Relaxed structures from a DFT study of gaseous BCl2(SMe); name: dichloro(methanethiolato)borane

They can include metastable forms and fragments. An ion may have rearranged or come apart. Learned potentials proposed many of the starting structures.

The neutral form of BCl2(SMe) (1 B, 1 C, 2 Cl, 3 H and 1 S atoms, singlet), relaxed in ωB97X-D3(BJ):
8
pbc="F F F"
B -1.4 -0.479 -0.331
Cl -2.681 -1.581 -0.791
Cl -1.791 1.195 0.004
C 1.246 0.295 0.264
S 0.247 -1.131 -0.229
H 0.92 0.676 1.23
H 1.184 1.082 -0.485
H 2.274 -0.057 0.339

The cation of BCl2(SMe) (1 B, 1 C, 2 Cl, 3 H and 1 S atoms, charge +1, doublet), relaxed in ωB97X-D3(BJ):
8
pbc="F F F"
B -0.335 -0.136 -1.508
Cl 1.11 -0.31 -2.385
Cl -1.694 0.822 -1.851
C 0.24 0.022 1.25
S -0.437 -1.16 0.095
H -0.383 0.921 1.233
H 1.255 0.278 0.929
H 0.243 -0.438 2.237

The anion of BCl2(SMe) (1 B, 1 C, 2 Cl, 3 H and 1 S atoms, charge -1, doublet), relaxed in ωB97X-D3(BJ):
8
pbc="F F F"
B -1.542 -0.646 0.126
Cl -1.808 -0.613 -1.71
Cl -2.22 0.887 0.922
C 1.195 0.183 0.084
S 0.134 -1.171 0.685
H 0.882 1.13 0.527
H 1.129 0.256 -1.003
H 2.23 -0.026 0.37

The neutral form of BCl(SMe) (1 B, 1 C, 1 Cl, 3 H and 1 S atoms, doublet), relaxed in ωB97X-D3(BJ):
7
pbc="F F F"
B -1.913 -0.275 0.18
Cl -1.649 0.062 1.856
C 0.84 0.076 -0.334
S -0.753 -0.318 -1.125
H 1.077 -0.669 0.423
H 1.597 0.058 -1.117
H 0.8 1.066 0.117

The cation of BCl(SMe) (1 B, 1 C, 1 Cl, 3 H and 1 S atoms, charge +1, singlet), relaxed in ωB97X-D3(BJ):
7
pbc="F F F"
B -1.418 -0.047 0.882
Cl -1.881 0.197 2.418
C 0.831 0.004 -0.63
S -0.995 -0.313 -0.726
H 1.291 -0.709 0.049
H 1.165 -0.171 -1.651
H 1.007 1.037 -0.343

The anion of BCl(SMe) (1 B, 1 C, 1 Cl, 3 H and 1 S atoms, charge -1, singlet), relaxed in ωB97X-D3(BJ):
7
pbc="F F F"
B -0.499 -1.637 0.33
Cl -2.185 -2.479 0.533
C 0.664 0.889 -0.188
S -0.967 0.125 -0.003
H 0.769 1.331 -1.182
H 0.809 1.669 0.564
H 1.409 0.102 -0.053
